Relaxed crystal structures

Ba3SbN (P63/mmc), relaxed in rev-vdW-DF2:
{"group": "P6_3/mmc", "cell": {"a": 7.517, "c": 6.618}, "sites": [["Ba", "6h", 0.8392, 0.6784, 0.25], ["Sb", "2c", "1/3", "2/3", 0.25], ["N", "2a", 0, 0, 0]]}

SrHfN2 (R-3m), relaxed in rev-vdW-DF2:
{"group": "R-3m", "cell": {"a": 3.34, "c": 17.668}, "sites": [["Sr", "3a", 0, 0, 0], ["Hf", "3b", 0, 0, 0.5], ["N", "6c", 0, 0, 0.2331]]}

LiSrN (P42/mmc), relaxed in rev-vdW-DF2:
{"group": "P4_2/mmc", "cell": {"a": 3.905, "c": 7.054}, "sites": [["Li", "2a", 0, 0, 0], ["Sr", "2f", 0.5, 0.5, 0.25], ["N", "2c", 0, 0.5, 0]]}

MgMoN2 (P63/mmc), relaxed in rev-vdW-DF2:
{"group": "P6_3/mmc", "cell": {"a": 2.913, "c": 10.554}, "sites": [["Mg", "2a", 0, 0, 0], ["Mo", "2c", "1/3", "2/3", 0.25], ["N", "4f", "1/3", "2/3", 0.6275]]}

CaGeN2 (I-42d), relaxed in rev-vdW-DF2:
{"group": "I-42d", "cell": {"a": 5.441, "c": 7.129}, "sites": [["Ca", "4a", 0, 0, 0], ["Ge", "4b", 0, 0, 0.5], ["N", "8d", 0.3256, 0.25, 0.125]]}

CaBe2N2 (I4/mcm), relaxed in rev-vdW-DF2:
{"group": "I4/mcm", "cell": {"a": 5.551, "c": 6.778}, "sites": [["Ca", "4a", 0, 0, 0.25], ["Be", "8h", 0.126, 0.626, 0], ["N", "8h", 0.3304, 0.8304, 0]]}

Be3N2 (P63/mmc), relaxed in rev-vdW-DF2:
{"group": "P6_3/mmc", "cell": {"a": 2.845, "c": 9.756}, "sites": [["Be", "2b", 0, 0, 0.25], ["Be", "4f", "1/3", "2/3", 0.0782], ["N", "2a", 0, 0, 0], ["N", "2c", "1/3", "2/3", 0.25]]}

Ba3BiN (P63/mmc), relaxed in rev-vdW-DF2:
{"group": "P6_3/mmc", "cell": {"a": 7.61, "c": 6.665}, "sites": [["Ba", "6h", 0.841, 0.682, 0.25], ["Bi", "2c", "1/3", "2/3", 0.25], ["N", "2a", 0, 0, 0]]}

Ca3N2 (R-3c), relaxed in rev-vdW-DF2:
{"group": "R-3c", "cell": {"a": 6.14, "c": 16.487}, "sites": [["Ca", "18e", 0.2999, 0, 0.25], ["N", "12c", 0, 0, 0.1464]]}

Li2ZrN2 (P-3m1), relaxed in rev-vdW-DF2:
{"group": "P-3m1", "cell": {"a": 3.274, "c": 5.438}, "sites": [["Li", "2d", "1/3", "2/3", 0.3831], ["Zr", "1a", 0, 0, 0], ["N", "2d", "1/3", "2/3", 0.7767]]}
